Relaxed structures: ScCuOTe

In ScCuOTe, every Te atom was replaced by S or Se. Each began in the structure of ScCuOTe, and the atoms and the lattice relaxed within its symmetry.

ScCuOTe (Pmm2), relaxed in PBE (GPAW):
{"group": "Pmm2", "cell": {"a": 3.961, "b": 4.099, "c": 4.569}, "sites": [["Cu", "1a", 0, 0, 0.4616], ["O", "1c", 0.5, 0, 0.6585], ["Sc", "1d", 0.5, 0.5, 0.6394], ["Te", "1b", 0, 0.5, 0.1333]]}

ScCuOTe (Pmm2), relaxed in optB88-vdW (VASP):
{"group": "Pmm2", "cell": {"a": 3.956, "b": 4.102, "c": 4.541}, "sites": [["Cu", "1a", 0, 0, 0.4642], ["O", "1c", 0.5, 0, 0.6574], ["Sc", "1d", 0.5, 0.5, 0.6409], ["Te", "1b", 0, 0.5, 0.1301]]}

ScCuOTe (Pmm2), relaxed in r2SCAN (VASP):
{"group": "Pmm2", "cell": {"a": 3.975, "b": 4.092, "c": 4.518}, "sites": [["Cu", "1a", 0, 0, 0.4637], ["O", "1c", 0.5, 0, 0.6487], ["Sc", "1d", 0.5, 0.5, 0.6467], ["Te", "1b", 0, 0.5, 0.1336]]}

ScCuOS (Pmm2), relaxed in optB88-vdW (VASP):
{"group": "Pmm2", "cell": {"a": 3.725, "b": 4.073, "c": 3.917}, "sites": [["Cu", "1a", 0, 0, 0.4138], ["O", "1c", 0.5, 0, 0.6661], ["S", "1b", 0, 0.5, 0.1463], ["Sc", "1d", 0.5, 0.5, 0.6665]]}

ScCuOS (Pmm2), relaxed in r2SCAN (VASP):
{"group": "Pmm2", "cell": {"a": 3.721, "b": 4.055, "c": 3.921}, "sites": [["Cu", "1a", 0, 0, 0.4118], ["O", "1c", 0.5, 0, 0.6565], ["S", "1b", 0, 0.5, 0.1506], ["Sc", "1d", 0.5, 0.5, 0.6738]]}

ScCuOSe (Pmm2), relaxed in optB88-vdW (VASP):
{"group": "Pmm2", "cell": {"a": 3.828, "b": 4.09, "c": 4.142}, "sites": [["Cu", "1a", 0, 0, 0.4419], ["O", "1c", 0.5, 0, 0.6598], ["Sc", "1d", 0.5, 0.5, 0.6548], ["Se", "1b", 0, 0.5, 0.1363]]}

ScCuOSe (Pmm2), relaxed in r2SCAN (VASP):
{"group": "Pmm2", "cell": {"a": 3.818, "b": 4.076, "c": 4.138}, "sites": [["Cu", "1a", 0, 0, 0.4403], ["O", "1c", 0.5, 0, 0.6508], ["Sc", "1d", 0.5, 0.5, 0.6612], ["Se", "1b", 0, 0.5, 0.1405]]}

ScCuOSe (Pmm2), held on the lattice of ScCuOTe, relaxed in PBE (GPAW):
{"group": "Pmm2", "cell": {"a": 3.96, "b": 4.099, "c": 4.57}, "sites": [["Cu", "1a", 0, 0, 0.4238], ["O", "1c", 0.5, 0, 0.6313], ["Sc", "1d", 0.5, 0.5, 0.71], ["Se", "1b", 0, 0.5, 0.1275]]}

ScCuOSe (Pmm2), held on the lattice of ScCuOTe, relaxed in optB88-vdW (VASP):
{"group": "Pmm2", "cell": {"a": 3.959, "b": 4.103, "c": 4.539}, "sites": [["Cu", "1a", 0, 0, 0.4272], ["O", "1c", 0.5, 0, 0.6303], ["Sc", "1d", 0.5, 0.5, 0.7087], ["Se", "1b", 0, 0.5, 0.1265]]}

ScCuOSe (Pmm2), held on the lattice of ScCuOTe, relaxed in r2SCAN (VASP):
{"group": "Pmm2", "cell": {"a": 3.969, "b": 4.093, "c": 4.518}, "sites": [["Cu", "1a", 0, 0, 0.4244], ["O", "1c", 0.5, 0, 0.6281], ["Sc", "1d", 0.5, 0.5, 0.708], ["Se", "1b", 0, 0.5, 0.1323]]}
